Relaxed structures: Sb(0001) on LaAlO3(11−20) (rhombohedral perovskite structure)

The metal film is strained to fit the substrate, and the learned potential PET-MAD placed it. DFT then relaxed the substrate's upper half and the film's two nearest planes, with the rest of the film rigid.

The strained film alone (48 Sb atoms), relaxed in r2SCAN+rVV10:
48
Lattice="-7.5637 0 0 0.0408 -16.0306 0 0 0 33.182" pbc="T T F"
Sb -5.525 -14.346 18.195
Sb -1.748 -12.337 18.199
Sb -5.542 -10.325 18.227
Sb -1.786 -8.323 18.218
Sb -5.585 -6.327 18.24
Sb -1.807 -4.33 18.237
Sb -5.587 -2.333 18.207
Sb -1.787 -0.326 18.221
Sb -3.056 -14.338 19.766
Sb -6.843 -12.35 19.768
Sb -3.066 -10.345 19.781
Sb -6.881 -8.341 19.794
Sb -3.11 -6.337 19.801
Sb -6.896 -4.321 19.798
Sb -3.117 -2.318 19.784
Sb -6.874 -0.314 19.772
Sb -0.797 -14.351 22.334
Sb -4.584 -12.347 22.334
Sb -0.807 -10.343 22.334
Sb -4.594 -8.339 22.334
Sb -0.818 -6.335 22.334
Sb -4.605 -4.332 22.334
Sb -0.828 -2.328 22.334
Sb -4.615 -0.324 22.334
Sb -5.84 -14.351 23.844
Sb -2.063 -12.347 23.844
Sb -5.85 -10.343 23.844
Sb -2.073 -8.339 23.844
Sb -5.86 -6.335 23.844
Sb -2.083 -4.332 23.844
Sb -5.87 -2.328 23.844
Sb -2.094 -0.324 23.844
Sb -3.318 -14.351 26.115
Sb -7.106 -12.347 26.115
Sb -3.329 -10.343 26.115
Sb -7.116 -8.339 26.115
Sb -3.339 -6.335 26.115
Sb -7.126 -4.332 26.115
Sb -3.349 -2.328 26.115
Sb -7.136 -0.324 26.115
Sb -0.797 -14.351 27.625
Sb -4.584 -12.347 27.625
Sb -0.807 -10.343 27.625
Sb -4.594 -8.339 27.625
Sb -0.818 -6.335 27.625
Sb -4.605 -4.332 27.625
Sb -0.828 -2.328 27.625
Sb -4.615 -0.324 27.625

The substrate's slab alone (24 Al, 24 La and 72 O atoms), relaxed in r2SCAN+rVV10:
120
Lattice="-7.5637 0 0 0.0408 -16.0306 0 0 0 33.182" pbc="T T F"
O -3.765 -14.36 5.5
O -7.512 -12.362 5.5
O -3.779 -9.016 5.5
O -7.526 -7.019 5.5
O -3.793 -3.673 5.5
O -7.539 -1.675 5.5
La -1.857 -13.361 6.418
O -1.864 -10.689 6.412
La -1.871 -8.017 6.418
O -1.878 -5.346 6.412
La -1.884 -2.674 6.418
O -1.891 -0.002 6.412
La -5.639 -13.361 6.457
O -5.646 -10.688 6.539
La -5.652 -8.018 6.457
O -5.66 -5.345 6.539
La -5.666 -2.674 6.457
O -5.673 -0.001 6.539
Al -3.723 -15.815 6.594
Al 0.009 -10.907 6.594
Al -3.737 -10.471 6.594
Al -0.005 -5.563 6.594
Al -3.751 -5.128 6.594
Al -0.018 -0.22 6.594
O -0.016 -14.601 7.616
O -3.7 -12.12 7.615
O -0.029 -9.258 7.616
O -3.713 -6.776 7.615
O -0.043 -3.914 7.616
O -3.727 -1.433 7.615
O -3.678 -14.834 8.091
O -0.037 -11.887 8.091
O -3.692 -9.49 8.091
O -0.05 -6.543 8.091
O -3.705 -4.147 8.091
O -0.064 -1.2 8.091
O -5.639 -13.36 9.063
O -5.653 -8.016 9.063
O -5.666 -2.672 9.063
Al -7.517 -13.366 9.187
Al -3.761 -13.354 9.187
La -5.646 -10.688 9.209
La -1.864 -10.688 9.22
Al -7.531 -8.022 9.187
Al -3.774 -8.01 9.187
La -5.66 -5.345 9.209
La -1.877 -5.345 9.22
Al -7.544 -2.679 9.187
Al -3.788 -2.667 9.187
La -5.673 -0.001 9.209
La -1.891 -0.001 9.22
O -1.857 -13.359 9.293
O -1.871 -8.016 9.293
O -1.885 -2.672 9.293
O -7.421 -14.769 10.464
O -3.857 -11.948 10.464
O -7.434 -9.426 10.464
O -3.871 -6.605 10.464
O -7.448 -4.082 10.464
O -3.884 -1.261 10.464
O -3.85 -14.62 10.614
O -7.427 -12.098 10.614
O -3.864 -9.277 10.614
O -7.441 -6.754 10.614
O -3.878 -3.933 10.614
O -7.455 -1.411 10.614
O -1.864 -10.688 11.786
O -1.878 -5.344 11.786
O -1.891 -0.001 11.786
Al -3.754 -16.025 11.891
La -5.639 -13.36 11.869
La -1.858 -13.36 11.858
Al -7.524 -10.694 11.891
Al -3.768 -10.682 11.891
La -5.653 -8.017 11.869
La -1.871 -8.017 11.858
Al -7.537 -5.35 11.891
Al -3.781 -5.338 11.891
La -5.666 -2.673 11.869
La -1.885 -2.673 11.858
Al -7.551 -0.007 11.891
O -5.646 -10.688 12.015
O -5.659 -5.344 12.015
O -5.673 0 12.015
O -0.03 -14.558 12.986
O -3.685 -12.162 12.986
O -0.044 -9.214 12.986
O -3.699 -6.819 12.986
O -0.057 -3.871 12.986
O -3.712 -1.475 12.986
O -3.692 -14.791 13.462
O -0.022 -11.929 13.462
O -3.706 -9.448 13.462
O -0.035 -6.585 13.462
O -3.72 -4.104 13.462
O -0.049 -1.242 13.462
Al 0.016 -13.579 14.483
O -5.639 -13.361 14.538
Al -3.731 -13.142 14.483
Al 0.002 -8.235 14.483
O -5.653 -8.018 14.538
Al -3.744 -7.799 14.483
Al -0.011 -2.891 14.483
O -5.666 -2.674 14.538
Al -3.758 -2.455 14.483
La -5.646 -10.688 14.621
La -5.66 -5.345 14.621
La -5.673 -0.001 14.621
O -1.857 -13.36 14.664
La -1.864 -10.689 14.659
O -1.871 -8.016 14.664
La -1.878 -5.346 14.659
O -1.885 -2.672 14.664
La -1.891 -0.002 14.659
O -7.506 -15.033 15.577
O -3.773 -11.688 15.577
O -7.52 -9.69 15.577
O -3.786 -6.345 15.577
O -7.534 -4.346 15.577
O -3.8 -1.001 15.577

The strained film alone (48 Sb atoms), relaxed in r2SCAN+rVV10:
48
Lattice="-7.5637 0 0 0.0408 -16.0306 0 0 0 33.182" pbc="T T F"
Sb -5.784 -14.335 16.823
Sb -2.007 -12.332 16.823
Sb -5.794 -10.328 16.823
Sb -2.017 -8.324 16.823
Sb -5.804 -6.32 16.823
Sb -2.027 -4.316 16.823
Sb -5.814 -2.312 16.823
Sb -2.038 -0.309 16.823
Sb -3.317 -14.338 18.397
Sb -7.104 -12.334 18.397
Sb -3.327 -10.33 18.397
Sb -7.114 -8.326 18.397
Sb -3.337 -6.322 18.397
Sb -7.124 -4.319 18.397
Sb -3.348 -2.315 18.397
Sb -7.135 -0.311 18.397
Sb -0.999 -14.344 21.006
Sb -4.786 -12.34 21.006
Sb -1.01 -10.336 21.006
Sb -4.797 -8.332 21.006
Sb -1.02 -6.329 21.006
Sb -4.807 -4.325 21.006
Sb -1.03 -2.321 21.006
Sb -4.817 -0.317 21.006
Sb -6.042 -14.344 22.517
Sb -2.265 -12.34 22.517
Sb -6.052 -10.336 22.517
Sb -2.275 -8.332 22.517
Sb -6.062 -6.329 22.517
Sb -2.286 -4.325 22.517
Sb -6.073 -2.321 22.517
Sb -2.296 -0.317 22.517
Sb -3.521 -14.344 24.788
Sb -7.308 -12.34 24.788
Sb -3.531 -10.336 24.788
Sb -7.318 -8.333 24.788
Sb -3.541 -6.329 24.788
Sb -7.328 -4.325 24.788
Sb -3.551 -2.321 24.788
Sb -7.338 -0.317 24.788
Sb -0.999 -14.344 26.298
Sb -4.786 -12.34 26.298
Sb -1.01 -10.336 26.298
Sb -4.797 -8.332 26.298
Sb -1.02 -6.329 26.298
Sb -4.807 -4.325 26.298
Sb -1.03 -2.321 26.298
Sb -4.817 -0.317 26.298
